Relaxed structures from a DFT study of the aqueous cleavage of the Si-Cl bond of SiCl2(OH)-Cl by OH⁻; 3 further explicit waters

They can include metastable forms and fragments. Learned potentials proposed many of the starting structures.

The reactants' complex (3 Cl, 8 H, 5 O and 1 Si atoms, charge -1, singlet), relaxed in B3LYP-D4 in a continuum of water:
17
pbc="F F F"
O -0.527 -0.013 0.721
Si -1.51 -0.114 1.927
Cl -0.631 -0.895 3.643
Cl -2.304 1.722 2.5
Cl -3.154 -1.331 1.549
O 1.806 0.241 -2.077
O -0.696 -1.292 -1.715
O 2.051 -0.794 0.547
O 0.066 2.104 -0.845
H 2.069 -1.762 0.58
H 1.238 0.99 -1.789
H 0.125 -0.904 -2.073
H -0.739 -0.891 -0.815
H 2.043 -0.185 -1.224
H 1.098 -0.552 0.684
H -0.218 1.371 -0.238
H -0.719 2.306 -1.375

The products' complex (3 Cl, 8 H, 5 O and 1 Si atoms, charge -1, singlet), relaxed in B3LYP-D4 in a continuum of water:
17
pbc="F F F"
O -0.015 -0.135 -2.33
Si 1.417 -0.707 -1.85
Cl 2.638 -0.67 -3.51
Cl 1.201 -2.693 -1.284
Cl -2.455 -0.331 -0.554
O 2.176 0.109 -0.696
O -0.712 -1.489 1.809
O 0.961 0.684 1.504
O -1.043 2.292 0.497
H -0.821 -0.218 -1.745
H 1.705 0.329 0.185
H -1.325 -1.196 1.094
H -1.249 -1.473 2.616
H 0.422 -0.115 1.719
H 0.286 1.347 1.219
H -1.603 2.729 1.157
H -1.584 1.537 0.168

An intermediate (3 Cl, 8 H, 5 O and 1 Si atoms, charge -1, singlet), relaxed in B3LYP-D4 in a continuum of water:
17
pbc="F F F"
O -1.408 -0.828 -0.089
Si -1.637 0.466 -0.954
Cl -2.274 2.312 -0.093
Cl -3.782 -0.007 -1.584
Cl -1.04 0.589 -2.998
O 0.194 1.186 -0.602
O 0.732 -1.47 1.152
O 2.099 -0.654 -1.051
O 0.805 1.109 2.01
H 0.902 0.546 -0.903
H 0.362 1.282 0.379
H 0.614 -2.324 1.591
H -0.149 -1.254 0.668
H 1.749 -1.145 -0.267
H 1.945 -1.239 -1.808
H 0.819 0.123 1.938
H 0.071 1.309 2.611
